Relaxed surfaces of CdMg2Se3 (Cmc21)

Miller indices refer to the conventional cell with roughly a = 12.7 Å, b = 7.3 Å, c = 6.9 Å. A slab's termination, or an adsorbate's site, needn't be the most stable one. Unless it was free, the lattice is the bulk crystal's, which may come from another functional.

A (110) slab (4 Cd, 8 Mg and 12 Se atoms), relaxed in r2SCAN+rVV10:
24
Lattice="6.8859 0 0 0 7.3424 0 0 0 24.9853" pbc="T T F"
Se 2.589 5.922 7.039
Se 6.118 1.329 7.068
Cd 3.703 0.785 7.717
Mg 0.239 6.468 7.654
Mg 6.815 2.462 9.225
Mg 3.368 4.847 9.201
Se 5.959 4.895 9.276
Se 2.512 2.433 9.395
Se 2.59 6.13 11.325
Se 5.944 1.296 11.374
Mg 3.37 1.234 11.497
Cd 6.814 6.128 11.479
Mg 6.813 2.434 13.489
Cd 3.371 4.883 13.506
Se 2.501 2.372 13.611
Se 6.033 4.881 13.661
Se 5.955 1.235 15.59
Se 2.516 6.116 15.71
Mg 3.372 1.206 15.76
Mg 6.811 6.163 15.785
Cd 0.26 2.883 17.268
Mg 3.682 4.542 17.331
Se 2.675 2.339 17.917
Se 6.032 5.088 17.946

A (100) slab (4 Cd, 8 Mg and 12 Se atoms), relaxed in r2SCAN+rVV10 with the first 8 atoms held:
24
Lattice="6.8859 0 0 0 7.343 0 0 0 24.9622" pbc="T T F"
Cd 0.001 1.246 11.414
Se 2.655 1.279 11.414
Cd 3.444 6.097 11.414
Se 6.098 6.064 11.414
Mg 3.444 2.453 13.548
Mg 0.001 4.89 13.548
Se 6.011 2.482 13.587
Se 2.568 4.861 13.587
Se 2.629 1.315 7.085
Se 6.072 6.028 7.085
Mg 0.248 0.864 7.628
Mg 3.691 6.479 7.628
Mg 3.4 2.444 9.217
Se 5.994 2.464 9.238
Se 2.551 4.878 9.238
Mg 6.843 4.899 9.217
Se 2.567 1.211 15.603
Se 6.01 6.132 15.603
Mg 6.864 1.218 15.697
Mg 3.421 6.125 15.697
Cd 3.773 2.842 17.282
Cd 0.33 4.501 17.282
Se 6.178 2.249 17.922
Se 2.735 5.094 17.922

A (010) slab (6 Cd, 12 Mg and 18 Se atoms), relaxed in r2SCAN+rVV10:
36
Lattice="6.8859 0 0 0 12.717 0 0 0 23.0156" pbc="T T F"
Se 6.068 2.186 6.974
Se 6.174 6.358 7.041
Se 6.068 10.531 6.974
Mg 3.755 2.127 7.785
Mg 3.755 10.59 7.785
Cd 3.808 6.358 7.894
Cd 6.731 0 8.239
Mg 6.789 4.233 8.293
Mg 6.789 8.484 8.293
Se 2.566 0 8.453
Se 2.505 4.19 8.555
Se 2.505 8.527 8.555
Se 5.91 4.191 10.762
Se 5.91 8.526 10.762
Se 6.003 0 10.857
Cd 3.344 0 11.021
Mg 3.34 4.222 11.007
Mg 3.34 8.495 11.007
Mg 6.783 2.136 12.009
Cd 6.787 6.358 11.995
Mg 6.783 10.581 12.009
Se 2.56 6.358 12.159
Se 2.467 2.168 12.253
Se 2.467 10.549 12.253
Se 5.948 2.169 14.46
Se 5.948 10.548 14.46
Se 6.009 6.358 14.563
Mg 3.346 2.125 14.723
Mg 3.346 10.592 14.723
Cd 3.289 6.358 14.776
Cd 0.365 0 15.121
Mg 0.312 4.232 15.231
Mg 0.312 8.485 15.231
Se 2.731 0 15.974
Se 2.625 4.172 16.041
Se 2.625 8.545 16.041

A (310) slab (6 Cd, 12 Mg and 18 Se atoms), relaxed in r2SCAN+rVV10:
36
Lattice="6.8859 0 0 0 12.7181 0 0 0 23.0042" pbc="T T F"
Se 2.724 4.292 6.95
Se 2.627 12.663 6.975
Se 2.627 8.472 7.062
Cd 0.367 4.258 7.838
Mg 0.297 8.489 7.806
Mg 0.31 12.701 7.777
Cd 3.306 2.108 8.271
Mg 3.342 6.375 8.286
Mg 3.339 10.588 8.261
Se 5.951 10.603 8.448
Se 6.01 2.077 8.545
Se 5.943 6.41 8.542
Se 2.468 6.296 10.757
Se 2.556 10.647 10.763
Se 2.477 2.118 10.857
Mg 6.79 2.121 11.009
Mg 6.783 6.342 10.991
Cd 6.785 10.619 11.01
Mg 3.34 0.014 12.013
Mg 3.347 4.234 11.995
Cd 3.342 8.455 11.994
Se 5.92 4.237 12.147
Se 5.911 0.06 12.247
Se 5.999 8.427 12.241
Se 2.567 4.279 14.459
Se 2.5 12.663 14.462
Se 2.508 8.471 14.556
Cd 6.748 4.248 14.733
Mg 6.782 8.486 14.744
Mg 6.785 12.699 14.719
Cd 3.81 2.098 15.166
Mg 3.753 6.373 15.227
Mg 3.74 10.585 15.199
Se 6.07 10.602 15.942
Se 6.07 6.411 16.029
Se 6.167 2.064 16.055
